Relaxed point defects in Cu3PO4 (P-3m1)

Each is one defect in a periodic cell, named by the atoms that it adds and removes. Nearby atoms may have rearranged, and its site needn't be the most stable one. Unless it was free, the lattice is the bulk crystal's, which may come from another functional.

One O vacancy (Cu36O47P12), relaxed in r2SCAN:
95
Lattice="0 0 10.5446 9.4625 5.4631 -10.5446 -9.4625 5.4631 -10.5446" pbc="T T T"
O 1.969 9.653 -17.694
Cu 0.119 9.338 -17.351
O -1.777 9.816 -17.359
P -3.089 9.103 -16.92
P 3.188 9.05 -16.92
O 2.995 9.176 -15.402
O -0.211 8.853 -14.356
O 1.987 9.753 -12.324
O -3.148 7.604 -12.118
O 3.228 7.622 -12.087
Cu 0.109 9.349 -12.063
O -1.833 9.783 -12.087
P -3.126 9.068 -11.604
Cu 2.193 6.009 -11.332
Cu -4.087 6.002 -11.247
O -0.16 7.295 -11.061
P -0.185 7.376 -9.538
Cu 7.915 4.825 -9.142
Cu 2.933 7.122 -9.142
Cu -4.654 4.832 -9.029
Cu 1.634 4.858 -9.017
O 4.849 6.692 -9.044
Cu -3.357 7.078 -9.029
O -0.216 8.844 -9.044
O -1.395 6.609 -8.914
O 7.317 6.639 -8.893
O -5.289 6.696 -8.855
O 1.063 6.733 -8.893
O 5.241 4.395 -7.149
Cu -2.555 3.697 -6.879
O -5.025 4.34 -6.875
O 0.885 4.59 -6.912
Cu -1.325 5.828 -6.879
O -3.117 7.645 -6.875
Cu 4.59 6.154 -6.806
O 3.227 7.557 -6.814
Cu 3.465 3.67 -6.746
Cu -7.754 6.091 -6.746
Cu -3.812 5.843 -6.341
P -0.294 3.812 -6.248
Cu 2.229 5.824 -6.165
O -0.191 7.335 -5.859
O 6.167 3.745 -4.857
Cu -2.12 4.866 -4.761
O -0.05 3.671 -4.722
Cu -8.51 4.935 -4.604
Cu 4.088 4.902 -4.604
P -0.217 7.387 -4.33
Cu -4.62 4.847 -4.011
O -5.268 6.684 -3.988
Cu -3.353 7.04 -4.011
Cu 1.628 4.838 -3.872
Cu 7.966 4.878 -3.924
Cu 2.913 7.052 -3.924
O -3.333 3.403 -3.757
O -1.459 6.648 -3.757
O 4.844 6.682 -3.811
O 2.991 3.378 -3.674
O 1.019 6.703 -3.69
O 7.321 6.693 -3.69
O -1.161 4.313 -1.81
O 5.164 4.329 -1.78
O -5.006 4.387 -1.573
O 0.036 2.16 -1.527
Cu -3.054 3.903 -1.533
Cu 3.276 3.866 -1.474
O 1.302 4.352 -1.527
Cu -8.018 6.156 -1.474
Cu -1.753 6.156 -1.533
Cu 4.575 6.157 -1.519
P -6.262 3.636 -1.059
P 0.009 3.637 -1.045
Cu -0.953 0.56 -0.788
O 2.986 1.918 -0.464
O -3.243 1.954 -0.516
O -6.397 3.734 0.466
O -0.176 3.744 0.474
O 6.184 3.673 0.466
Cu -2.242 4.936 0.7
Cu -8.587 4.962 0.698
Cu 4.026 4.956 0.698
P -3.326 1.935 1.007
P 2.949 1.939 1.063
Cu -0.236 1.619 1.528
O 1.697 1.205 1.627
O -3.267 3.367 1.631
O 2.959 3.392 1.627
O -0.378 2.401 3.632
Cu -0.775 0.621 4.38
O -3.293 1.961 4.685
O 2.646 2.115 4.71
P -3.352 1.957 6.215
P 2.892 1.972 6.235
Cu -0.222 1.634 6.672
O 1.724 1.183 6.87

One interstitial H atom (Cu18HO24P6, net moment 1 μB), relaxed in r2SCAN with the lattice free:
49
Lattice="6.211 0.9273 5.3108 -2.4224 5.7809 5.5082 -3.6561 -5.9403 5.0239" pbc="T T T"
O 1.534 -0.919 3.454
O -2.185 -1.332 3.565
Cu -0.278 -1.493 3.719
O 0.502 2.572 3.747
Cu -2.108 0.448 4.192
Cu 0.797 0.763 4.275
O -2.481 2.126 4.952
O 2.689 -1.686 5.58
O 0.156 3.889 5.873
Cu -0.527 -0.227 6.089
Cu 2.273 0.011 6.293
Cu 5.537 0.372 6.265
P -0.178 -3.394 6.393
P -2.602 2.059 6.493
P 3.554 2.729 6.525
Cu -3.243 -4.258 6.618
O -1.345 -4.373 6.762
O -0.556 -1.988 6.847
Cu 0.475 1.949 6.849
O -3.776 1.122 6.919
O 2.386 1.782 6.927
O -1.335 1.384 7.095
O -2.817 3.44 7.084
O 1.02 -3.917 7.204
O 4.809 2.053 7.161
O 1.607 -0.726 8.613
O -4.619 -1.303 8.738
O 3.135 -2.748 8.75
Cu -0.258 -1.266 8.886
O -2.186 -1.055 8.944
O 0.626 2.832 8.907
O 1.539 5.146 9.127
Cu 0.503 -4.784 9.229
Cu 3.438 4.997 9.248
P 2.862 -1.353 9.295
P -3.365 -1.986 9.36
Cu 0.824 0.969 9.452
P 0.393 4.181 9.551
Cu -5.402 0.327 9.739
Cu -2.022 0.675 9.652
O 0.06 -3.118 10.022
O -2.345 2.375 10.378
O 2.708 -1.409 10.827
H 0.196 1.302 10.927
Cu -0.142 -0.16 11.341
Cu -3.841 -0.363 11.647
Cu 2.469 0.286 11.583
O -0.346 -1.841 12.162
Cu 0.462 2.252 12.325

One Cu vacancy (Cu35O48P12, net moment 0.9 μB), relaxed in r2SCAN:
95
Lattice="0 0 10.5446 9.4625 5.4631 -10.5446 -9.4625 5.4631 -10.5446" pbc="T T T"
Cu -0.206 9.303 -17.268
O 1.747 9.738 -17.325
P -3.27 9.032 -16.798
P 3.016 9.011 -16.803
O -3.104 9.105 -15.277
O 3.116 9.07 -15.277
Cu -0.896 10.396 -15.048
O 0.139 8.822 -14.246
O -3.344 7.671 -12.167
O 3.164 7.664 -12.138
O 1.873 9.835 -12.129
Cu -0.214 9.309 -12.021
P 3.106 9.091 -11.545
Cu 3.868 6.011 -11.358
Cu -8.509 5.94 -11.3
O 0.36 7.516 -11.102
O 3.075 9.071 -10.011
P 0.117 7.413 -9.588
O -1.207 6.689 -9.279
Cu -3.084 7.171 -9.169
Cu -8.015 4.8 -9.073
Cu 4.491 4.795 -9.139
Cu 3.23 7.027 -9.113
O -4.964 6.592 -8.969
O 0.045 8.833 -8.958
O 1.271 6.63 -8.91
O 5.146 6.576 -8.902
O -7.432 6.634 -8.772
O 1.052 4.264 -7.001
O 7.372 4.259 -6.989
O -5.245 4.246 -6.945
Cu -3.327 3.841 -6.789
O 3.017 7.548 -6.78
O -3.281 7.562 -6.767
Cu 2.938 3.829 -6.745
O -1.414 4.322 -6.668
O 4.903 4.283 -6.73
Cu -4.668 6.1 -6.717
Cu 1.627 6.1 -6.74
Cu 7.955 6.105 -6.745
P -0.127 3.588 -6.251
Cu -2.236 6.005 -6.059
Cu 4.043 5.976 -6.019
O 0.02 7.291 -5.737
O 0.086 3.649 -4.728
Cu -4.023 4.928 -4.476
Cu 2.225 4.915 -4.504
P -6.156 7.341 -4.299
P 0.137 7.354 -4.211
O 3.351 3.343 -3.789
O -2.987 3.367 -3.753
Cu -7.934 4.822 -3.768
Cu 4.668 4.835 -3.801
O -4.877 6.602 -3.849
Cu -1.623 4.822 -3.747
O 1.41 6.626 -3.694
Cu -2.938 7.093 -3.73
Cu 3.362 7.073 -3.739
O -7.347 6.672 -3.567
O 5.27 6.67 -3.557
O -1.049 6.656 -3.498
O 1.129 4.169 -1.915
O 7.347 4.334 -1.778
O -0.07 2.021 -1.582
Cu 2.985 3.806 -1.488
O -5.1 4.375 -1.542
O 4.873 4.405 -1.528
Cu 1.409 6.066 -1.455
Cu -3.256 3.773 -1.352
O -1.301 4.209 -1.403
Cu 7.977 6.118 -1.447
Cu -4.283 6.076 -1.254
P 0.027 3.48 -1.058
P 6.153 3.637 -1.068
O -3.089 1.842 -0.478
O 3.107 1.836 -0.451
Cu -2.012 5.508 -0.096
O 0.374 3.524 0.425
O 6.294 3.693 0.458
Cu 2.051 4.878 0.717
Cu 8.488 4.933 0.75
P -3.09 1.87 1.055
P 3.219 1.87 1.064
Cu -4.096 4.87 1.137
Cu 0.126 1.61 1.472
O -1.822 1.141 1.602
O -3.128 3.295 1.622
O 3.264 3.316 1.624
O -0.158 2.12 3.783
Cu 0.921 0.533 4.499
O -3.151 1.835 4.748
O 3.127 1.811 4.721
P -3.008 1.901 6.27
Cu 0.232 1.627 6.72
O -1.724 1.184 6.766

One interstitial He atom (Cu36HeO48P12), relaxed in r2SCAN with the lattice free:
97
Lattice="-0.1632 0.0941 10.6091 9.4422 5.2124 -0.0941 -0.2071 10.7834 0.0943" pbc="T T T"
O 0.017 3.544 0.497
O 3.053 8.868 0.493
O 6.159 14.248 0.493
Cu 4.012 4.776 0.736
Cu 7.075 10.132 0.81
Cu 0.74 10.252 0.83
P 2.957 1.846 0.86
P 6.109 7.124 1.049
P 9.198 12.473 1.049
O 4.085 11.859 1.081
Cu 7.983 4.601 1.389
Cu 9.253 6.825 1.378
Cu 1.587 4.688 1.473
Cu 2.877 6.9 1.484
Cu 4.667 9.99 1.495
Cu 5.995 12.289 1.495
O 1.83 1.058 1.575
O 3.076 3.216 1.575
O 4.834 6.409 1.582
O 6.105 8.57 1.619
O 7.943 11.754 1.619
O 9.179 13.935 1.582
O 7.326 6.413 1.677
O 0.98 6.563 1.771
He 3.787 12.031 3.29
O 5.145 4.115 3.534
O 8.234 9.463 3.542
O 1.879 9.601 3.628
O 0.013 2.094 3.716
O 1.27 4.272 3.716
O 3.103 7.434 3.743
O 4.365 9.612 3.714
O 6.17 12.74 3.714
O 7.426 14.922 3.744
Cu 4.522 5.957 3.827
Cu 6.345 9.063 3.84
Cu 7.637 11.299 3.84
Cu 3.244 3.76 3.855
Cu -0.028 9.219 3.921
Cu 1.236 11.425 3.95
P 0.011 3.547 4.269
P 3.098 8.897 4.269
P 6.157 14.195 4.27
Cu 8.46 5.78 4.458
Cu 2.095 5.897 4.552
Cu 5.324 11.143 4.688
O 6.056 7.155 4.8
O 9.144 12.504 4.801
O 2.799 1.938 4.899
O -0.04 3.577 5.8
O 3.044 8.942 5.798
O 6.09 14.219 5.798
Cu 3.833 4.869 6.065
Cu 7.012 10.169 6.187
Cu 0.571 10.359 6.16
P 5.973 7.192 6.329
P 9.07 12.557 6.329
P 2.856 1.904 6.417
Cu 7.809 4.665 6.679
Cu 9.069 6.902 6.729
Cu 1.428 4.808 6.824
Cu 2.735 7.019 6.773
Cu 4.534 10.122 6.824
Cu 5.814 12.338 6.824
O 4.688 6.498 6.853
O 5.973 8.646 6.875
O 7.811 11.83 6.875
O 9.029 14.017 6.853
O 1.616 1.158 6.985
O 2.882 3.352 6.985
O 7.165 6.471 6.991
O 0.849 6.673 7.085
O 3.895 11.969 7.076
O 5.13 4.251 8.791
O 9.254 7.412 8.902
O 1.753 9.545 8.885
O 8.051 9.569 8.896
O 1.078 4.393 8.996
O 4.226 9.644 9.032
O 6.073 12.844 9.032
Cu 3.233 3.794 9.104
Cu 4.456 6.032 9.132
O 3.032 7.432 9.065
O 7.393 14.984 9.065
Cu -0.126 9.239 9.226
Cu 6.176 9.154 9.175
Cu 1.202 11.417 9.198
Cu 7.473 11.4 9.175
P -0.144 3.637 9.569
P 2.976 8.898 9.577
P 6.094 14.3 9.577
Cu 8.452 5.836 9.759
Cu 2.042 5.876 9.854
Cu 5.118 11.262 9.928
O 2.496 2.112 9.981
O 5.993 7.213 10.13
O 9.062 12.53 10.13

One interstitial H atom (Cu36HO48P12, charge +1), loosely relaxed in r2SCAN:
97
Lattice="0 0 10.5446 9.4625 5.4631 0 0 10.9263 0" pbc="T T T"
H 0.33 0.199 0.543
O 6.513 3.766 0.494
O 9.425 9.024 0.53
O 3.061 9.123 0.531
Cu 8.371 4.836 0.707
Cu 2.237 4.94 0.776
Cu 5.395 10.397 0.779
P 3.243 1.878 1.046
P 0.113 7.356 1.046
P 6.424 7.354 1.045
O 3.304 3.363 1.478
Cu 4.635 4.837 1.524
O 1.382 6.616 1.541
Cu 3.322 7.103 1.485
O 6.418 8.822 1.544
Cu 7.81 10.262 1.494
O 4.56 12.112 1.475
Cu 6.502 12.532 1.524
Cu 0.173 1.625 1.552
O 7.668 6.617 1.602
O 0.1 8.802 1.602
Cu 1.488 10.274 1.554
O 5.208 6.677 1.721
O 8.382 12.107 1.725
O 2.108 1.223 1.867
O 1.075 4.261 3.556
O 7.364 4.258 3.574
O 4.224 9.736 3.557
O 4.899 4.296 3.743
O 3.026 7.58 3.734
O 9.331 7.572 3.717
O 1.757 9.767 3.715
O 8.072 9.765 3.74
O 6.164 13.031 3.743
Cu 2.955 3.839 3.849
Cu 1.651 6.11 3.825
Cu 7.923 6.112 3.83
Cu 6.112 9.306 3.829
Cu 4.795 11.574 3.845
Cu 9.249 14.733 3.833
P 3.025 9.042 4.248
P 9.339 9.033 4.25
P 6.165 3.567 4.266
Cu 0.87 0.505 4.534
Cu 4.063 5.998 4.539
Cu 7.213 11.45 4.54
O 3.194 1.851 4.822
O 0.022 7.289 4.789
O 6.306 7.301 4.788
O 6.26 3.621 5.79
O 3.106 9.111 5.773
O 9.443 9.07 5.775
Cu 8.535 4.929 6.037
Cu 2.245 4.941 6.056
Cu 5.397 10.403 6.06
P 3.284 1.901 6.346
P 0.12 7.351 6.315
P 6.42 7.358 6.313
Cu 0.192 1.634 6.722
Cu 3.343 7.097 6.748
Cu 1.506 10.281 6.725
Cu 7.811 10.28 6.749
Cu 6.501 12.554 6.746
Cu 4.652 4.825 6.753
O 1.391 6.631 6.833
O 7.691 6.623 6.816
O 0.117 8.817 6.824
O 6.436 8.819 6.83
O 3.281 3.362 6.869
O 4.549 12.093 6.866
O 2.08 1.204 7.035
O 5.228 6.669 7.02
O 8.385 12.126 7.013
O 7.368 4.262 8.705
O 1.067 4.269 8.879
O 4.225 9.726 8.879
Cu 7.963 6.108 9.013
O 3.029 7.571 9.047
O 9.315 7.583 8.984
O 1.756 9.749 8.987
O 8.065 9.773 9.046
Cu 9.264 14.778 9.021
Cu 2.961 3.851 9.099
O 4.915 4.292 9.111
Cu 1.645 6.118 9.097
Cu 6.115 9.299 9.101
Cu 4.812 11.574 9.097
O 6.169 13.046 9.109
P 6.233 3.605 9.532
P 3.014 9.037 9.548
P 9.326 9.028 9.547
Cu 1.068 0.622 9.627
Cu 4.071 6.003 9.807
Cu 7.229 11.459 9.809
O 2.994 1.736 10.078
O 0.012 7.337 10.064
O 6.358 7.28 10.063

One interstitial H atom (Cu36HO48P12, charge -1), relaxed in r2SCAN:
97
Lattice="0 0 10.5446 9.4625 5.4631 0 0 10.9263 0" pbc="T T T"
O 6.226 14.517 0.433
O 0.068 3.755 0.483
O 3.378 9.122 0.482
Cu 2.23 4.933 0.72
Cu 5.372 10.379 0.7
Cu 8.535 4.932 0.769
P 0.1 7.338 0.966
P 6.419 7.344 0.978
P 3.316 12.836 1.029
O 0.136 8.828 1.331
Cu 0.207 1.63 1.388
Cu 4.66 4.832 1.442
O 7.711 6.615 1.375
Cu 3.359 7.077 1.427
Cu 1.491 10.301 1.413
Cu 7.804 10.298 1.431
Cu 6.519 12.529 1.445
O 1.401 6.666 1.477
O 6.475 8.802 1.502
O 3.303 3.369 1.557
O 4.578 12.11 1.563
O 5.258 6.659 1.742
O 2.119 12.141 1.715
O 8.401 12.153 1.762
O 9.337 7.709 3.427
O 1.877 9.656 3.424
O 7.448 15.201 3.423
O 1.124 4.361 3.553
O 4.335 9.706 3.555
O 4.97 4.297 3.737
O 3.172 7.522 3.665
O 8.11 9.885 3.659
Cu 3.01 3.847 3.771
Cu 1.715 6.177 3.81
Cu 6.206 9.291 3.798
Cu 4.854 11.583 3.767
O 6.222 13.052 3.755
P 3.077 9.005 4.115
P 9.354 9.077 4.113
Cu 1.269 0.732 4.204
Cu 8.138 6.14 4.159
P 6.294 14.543 4.176
Cu 9.393 14.902 4.177
Cu 4.12 5.955 4.524
Cu 7.24 11.478 4.522
O 6.479 7.289 4.843
O 3.048 12.679 4.754
O 0.112 7.416 4.853
H 0.009 0.009 5.237
O 9.391 8.969 5.642
O 2.998 9.093 5.643
O 6.447 14.642 5.72
Cu 2.283 4.901 5.976
Cu 5.401 10.424 5.965
Cu 0.091 1.493 6.32
Cu 1.339 10.253 6.306
P 3.211 12.765 6.298
Cu 8.216 15.667 6.28
P 0.149 7.315 6.381
P 6.411 7.378 6.372
O 3.285 3.326 6.738
Cu 4.659 4.8 6.722
Cu 3.283 7.099 6.697
Cu 7.801 10.206 6.702
O 4.541 12.087 6.722
Cu 6.501 12.541 6.712
O 1.392 6.5 6.834
O 6.335 8.86 6.824
O 5.149 6.689 6.942
O 8.38 12.033 6.945
O 2.062 12.097 7.046
O 7.605 6.707 7.053
O 0.17 8.685 7.063
O 1.081 4.251 8.749
O 4.211 9.737 8.709
O 7.363 15.175 8.78
O 4.904 4.296 8.925
O 6.165 13.026 8.918
Cu 2.959 3.852 9.042
O 3.011 7.593 9.013
O 8.081 9.729 8.99
Cu 4.828 11.553 9.019
Cu 1.666 6.103 9.072
Cu 7.965 6.108 9.089
O 9.351 7.568 9.102
Cu 6.115 9.317 9.061
Cu 9.272 14.78 9.087
O 1.766 9.765 9.171
P 9.371 9.048 9.512
P 3.08 9.056 9.523
P 6.16 14.481 9.456
Cu 0.938 0.548 9.696
Cu 4.091 6.007 9.772
Cu 7.256 11.465 9.776
O 6.187 7.293 10.007
O 9.368 12.591 10.003
O 3.243 12.791 10.052

N in place of one O atom (Cu36NO47P12, charge -1), relaxed in r2SCAN:
96
Lattice="0 0 10.5446 9.4625 5.4631 0 0 10.9263 0" pbc="T T T"
O 0.259 3.66 0.527
O 6.318 3.676 0.518
O 3.125 9.087 0.481
Cu 2.185 4.901 0.739
Cu 8.568 4.967 0.751
Cu 5.424 10.392 0.807
P 6.39 7.314 0.965
P 0.168 7.41 0.989
P 3.302 12.803 1.029
O 6.427 8.8 1.329
Cu 6.5 12.56 1.449
Cu 0.204 1.655 1.489
O 3.339 3.331 1.55
Cu 4.629 4.832 1.467
O 7.696 6.65 1.474
Cu 3.346 7.05 1.476
O 0.147 8.859 1.548
Cu 1.504 10.308 1.478
O 4.574 12.061 1.513
O 1.399 6.667 1.562
O 8.392 12.178 1.566
O 5.235 6.661 1.773
Cu 7.798 10.264 1.825
O 2.115 12.128 1.752
O 1.105 4.25 3.478
O 7.383 4.346 3.523
O 4.293 9.69 3.549
O 9.369 7.573 3.725
O 6.195 13.113 3.727
Cu 2.98 3.885 3.779
O 4.915 4.332 3.764
Cu 1.641 6.11 3.796
Cu 7.984 6.172 3.814
O 3.027 7.58 3.783
O 1.823 9.797 3.762
N 8.022 9.812 3.843
Cu 9.283 14.798 3.804
Cu 6.17 9.39 3.928
Cu 4.804 11.591 3.912
Cu 7.339 11.578 4.085
P 9.366 9.059 4.237
P 6.211 3.644 4.251
P 3.082 9.047 4.261
Cu 0.928 11.46 4.517
Cu 4.066 6.012 4.583
O 0.076 7.386 4.735
O 3.183 12.724 4.797
O 6.205 7.162 4.854
O 0.196 3.607 5.759
O 6.358 3.7 5.769
O 3.222 9.142 5.79
Cu 2.14 4.885 5.988
Cu 8.513 4.92 6.019
Cu 7.658 10.243 6.155
Cu 5.153 10.253 6.209
P 0.083 7.351 6.266
P 3.255 12.803 6.321
P 6.372 7.284 6.366
Cu 6.443 12.416 6.641
Cu 0.151 1.637 6.727
O 3.246 3.338 6.82
Cu 4.584 4.786 6.771
O 1.341 6.622 6.802
Cu 3.293 7.012 6.785
O 0.079 8.797 6.838
Cu 1.43 10.27 6.76
O 7.67 6.585 6.854
O 6.415 8.749 6.861
O 4.525 12.103 6.868
O 8.33 12.073 6.851
O 2.056 12.106 7.001
O 5.194 6.609 7.112
O 1.054 4.267 8.748
O 7.366 4.262 8.812
O 4.239 9.714 8.81
O 4.904 4.24 9.02
O 3.015 7.582 8.98
Cu 6.148 9.32 9.028
O 1.782 9.796 8.983
Cu 2.949 3.862 9.073
Cu 1.668 6.095 9.054
Cu 7.965 6.11 9.075
O 9.321 7.588 9.065
Cu 4.818 11.565 9.102
O 6.213 13.015 9.08
Cu 9.264 14.792 9.066
O 8.069 9.753 9.239
P 3.032 9.038 9.504
P 6.195 14.493 9.542
P 9.393 9.052 9.577
Cu 0.925 0.542 9.79
Cu 4.093 6.003 9.8
Cu 7.234 11.45 9.774
O 6.187 7.103 10.005
O 0.162 7.396 10.007
O 3.159 12.742 10.052

N in place of one O atom (Cu36NO47P12, charge +1), loosely relaxed in r2SCAN:
96
Lattice="0 0 10.5446 9.4625 5.4631 0 0 10.9263 0" pbc="T T T"
O 0.187 3.547 0.473
O 6.287 3.678 0.491
O 3.045 9.082 0.473
P 3.141 1.834 0.991
P 6.274 7.327 1.02
P 9.423 12.764 1.019
Cu 4.415 4.757 1.158
Cu 1.25 10.2 1.154
Cu 5.146 10.242 1.241
Cu 6.335 12.382 1.229
Cu 1.932 4.8 1.262
Cu 8.146 4.751 1.259
Cu 9.441 6.885 1.308
Cu 3.128 6.989 1.256
O 4.414 12.029 1.464
O 8.192 12.006 1.546
O 3.167 3.262 1.593
O 1.218 6.598 1.577
O 5.037 6.588 1.603
O 7.521 6.592 1.56
O 6.303 8.764 1.564
O 1.921 12.033 1.613
O 9.418 14.205 1.602
Cu 8.641 9.632 1.933
O 5.246 4.242 3.543
O 2.098 9.717 3.538
Cu 3.358 3.801 3.847
Cu 4.695 6.103 3.831
O 3.297 7.556 3.79
Cu 6.513 9.202 3.79
Cu 0.212 9.273 3.829
O 4.562 9.728 3.762
N 8.316 9.766 3.789
Cu 7.908 11.61 3.798
O 6.476 13.033 3.753
O 7.716 15.223 3.785
O 0.169 2.086 3.908
O 1.426 4.272 3.905
Cu 1.546 11.571 3.863
P 3.28 9.027 4.266
Cu 5.401 11.45 4.263
P 6.441 14.492 4.265
P 0.144 3.555 4.424
Cu 2.255 5.99 4.403
Cu 8.555 5.978 4.403
O 3.124 1.836 4.741
O 6.263 7.287 4.723
O 9.438 12.787 4.724
O 6.278 3.641 5.786
O 3.122 9.136 5.788
Cu 7.262 10.369 5.83
O 0.102 3.575 5.96
Cu 4.12 4.911 6.151
Cu 0.991 10.341 6.204
P 3.036 1.891 6.274
P 6.16 7.372 6.257
P 9.31 12.826 6.258
Cu 1.671 4.83 6.708
Cu 7.948 4.815 6.692
Cu 2.959 7.098 6.691
Cu 9.272 7.051 6.712
Cu 4.857 10.277 6.666
Cu 6.144 12.494 6.652
O 1.782 1.158 6.8
O 3.047 3.347 6.789
O 4.892 6.655 6.771
O 6.186 8.834 6.75
O 8.06 12.065 6.752
O 9.286 14.282 6.772
O 1.064 6.688 6.931
O 7.359 6.663 6.929
O 4.252 12.113 6.924
O 1.173 4.402 8.887
O 7.507 4.393 8.929
O 3.104 7.687 8.902
O 9.384 7.699 8.912
O 1.849 9.839 8.901
O 4.326 9.847 8.941
O 6.254 13.173 8.923
O 5.018 4.399 8.951
Cu 3.111 4.03 9.219
O 8.138 9.863 9.173
Cu 7.497 11.694 9.244
Cu 1.229 0.748 9.257
Cu 4.377 6.221 9.289
Cu 6.223 9.483 9.278
Cu 4.986 11.683 9.3
Cu 9.423 14.938 9.283
Cu 1.833 6.222 9.383
Cu 8.154 6.213 9.384
P 6.26 3.679 9.503
P 3.076 9.12 9.488
P 9.428 9.124 9.497
O 3.049 1.876 10.005
O 6.239 7.3 10.029
O 9.451 12.809 10.027

N in place of one O atom (Cu36NO47P12, atomic moments summing to 1 μB), loosely relaxed in r2SCAN:
96
Lattice="0 0 10.5446 9.4625 5.4631 0 0 10.9263 0" pbc="T T T"
O 0.201 3.54 0.453
O 6.277 3.701 0.503
O 3.041 9.088 0.478
P 3.137 1.839 0.983
P 6.278 7.328 1.011
P 9.421 12.765 1.017
Cu 4.409 4.772 1.16
Cu 1.242 10.205 1.152
Cu 5.129 10.252 1.235
Cu 1.921 4.804 1.313
Cu 8.143 4.758 1.283
Cu 3.118 6.992 1.277
Cu 6.321 12.38 1.259
Cu 9.433 6.892 1.355
O 6.305 8.776 1.519
O 4.403 12.038 1.48
O 8.184 12.014 1.529
O 1.915 1.115 1.598
O 3.158 3.267 1.579
O 1.206 6.599 1.601
O 5.033 6.609 1.6
O 7.514 6.602 1.588
O 9.415 14.206 1.596
Cu 8.642 9.6 1.911
O 5.244 4.24 3.519
O 2.106 9.723 3.51
O 4.566 9.727 3.75
O 6.472 13.033 3.74
Cu 4.692 6.101 3.835
O 3.29 7.559 3.769
Cu 6.504 9.236 3.805
Cu 0.216 9.275 3.828
N 8.317 9.766 3.758
Cu 7.876 11.604 3.806
O 7.712 15.227 3.767
O 0.173 2.092 3.908
Cu 3.357 3.814 3.856
O 1.424 4.272 3.912
Cu 1.542 11.571 3.864
P 3.28 9.029 4.247
P 6.438 14.495 4.247
Cu 5.368 11.469 4.335
P 0.134 3.563 4.42
Cu 2.273 5.986 4.436
Cu 8.578 5.963 4.43
O 6.259 7.296 4.74
O 9.427 12.788 4.741
O 3.187 12.733 4.761
O 6.265 3.647 5.766
O 3.115 9.142 5.766
Cu 7.256 10.381 5.85
O 0.07 3.598 5.953
Cu 4.109 4.92 6.127
Cu 0.963 10.361 6.126
P 3.051 1.883 6.289
P 6.159 7.373 6.271
P 9.306 12.832 6.272
Cu 1.681 4.838 6.705
Cu 7.961 4.824 6.689
Cu 9.27 7.041 6.708
Cu 2.956 7.085 6.692
Cu 4.858 10.277 6.663
Cu 6.143 12.496 6.675
O 1.786 1.157 6.789
O 3.05 3.341 6.793
O 4.89 6.662 6.787
O 6.192 8.836 6.769
O 8.058 12.071 6.771
O 9.285 14.287 6.788
O 1.058 6.698 6.948
O 7.349 6.659 6.947
O 4.252 12.112 6.978
O 1.182 4.397 8.881
O 5.028 4.386 8.94
O 7.512 4.381 8.937
O 3.109 7.678 8.917
O 9.398 7.691 8.899
O 1.86 9.831 8.895
O 4.334 9.831 8.947
O 6.265 13.163 8.96
Cu 1.231 0.738 9.203
Cu 3.118 4.029 9.186
Cu 6.238 9.468 9.201
O 8.149 9.849 9.15
Cu 7.503 11.673 9.229
Cu 4.384 6.209 9.281
Cu 4.989 11.669 9.311
Cu 9.429 14.935 9.255
Cu 1.838 6.215 9.387
Cu 8.16 6.208 9.384
P 6.264 3.678 9.516
P 3.08 9.113 9.493
P 9.44 9.114 9.481
O 3.062 1.867 9.997
O 0.012 7.34 10.027
O 6.262 7.26 10.021
